Relaxed structures from a DFT study of a free-standing 0.73 nm diameter [10-10] nanowire of TaN (P-6m2); 20 atoms per repeat

They can include metastable forms, forms that only their symmetry keeps from distorting, and reference structures, such as a clean host or a free molecule. Many lattices were held, and may come from another functional.

A wire (10 N and 10 Ta atoms), relaxed in PBEsol:
20
Lattice="5.0874 0 0 0 17.8 0 0 -8.9 15.4153" pbc="T F F"
Ta 0.138 3.105 4.797
Ta 0.071 5.864 4.814
N 1.583 4.564 4.901
N 4.11 1.999 5.899
Ta 2.447 6.05 6.143
Ta 2.469 3.08 6.174
N 4.313 4.597 6.203
N 1.656 1.994 7.635
Ta 5.053 3.084 7.621
N 1.678 4.601 7.595
Ta 0.021 6.068 7.621
N 1.747 7.183 7.591
Ta 2.485 3.109 9.064
N 4.343 4.601 9.099
Ta 2.535 6.078 9.05
N 4.145 2.036 9.368
N 4.179 7.173 9.353
N 1.63 4.601 10.333
Ta 0.182 6.047 10.438
Ta 0.155 3.166 10.454

A wire (10 N and 10 Ta atoms), relaxed in r2SCAN:
20
Lattice="5.0874 0 0 0 17.8 0 0 -8.9 15.4153" pbc="T F F"
Ta 0.157 3.083 4.782
Ta 0.087 5.854 4.783
N 1.594 4.567 4.868
N 4.1 1.99 5.872
Ta 2.441 6.075 6.141
Ta 2.469 3.071 6.168
N 4.307 4.606 6.196
N 1.65 1.989 7.634
Ta 5.05 3.073 7.616
N 1.679 4.606 7.594
Ta 0.014 6.078 7.619
N 1.737 7.2 7.59
Ta 2.482 3.09 9.075
N 4.334 4.597 9.116
Ta 2.533 6.099 9.053
N 4.134 2.019 9.393
N 4.174 7.181 9.377
N 1.631 4.601 10.362
Ta 0.161 3.154 10.46
Ta 0.204 6.068 10.452

A wire (10 N and 10 Ta atoms, net moment 2 μB), relaxed in r2SCAN:
20
Lattice="5.0874 0 0 0 17.8 0 0 -8.9 15.4153" pbc="T F F"
Ta 0.179 3.063 4.763
Ta 0.029 5.821 4.806
N 1.6 4.562 4.873
N 4.114 1.998 5.861
Ta 2.439 6.059 6.127
Ta 2.474 3.062 6.165
N 4.294 4.617 6.193
N 1.646 1.993 7.625
Ta 5.052 3.089 7.63
N 1.677 4.608 7.59
Ta 0.035 6.104 7.626
N 1.744 7.206 7.58
Ta 2.487 3.1 9.071
N 4.336 4.615 9.086
Ta 2.536 6.109 9.051
N 4.13 2.032 9.407
N 4.15 7.187 9.414
N 1.675 4.61 10.353
Ta 0.18 3.162 10.468
Ta 0.162 6.003 10.461
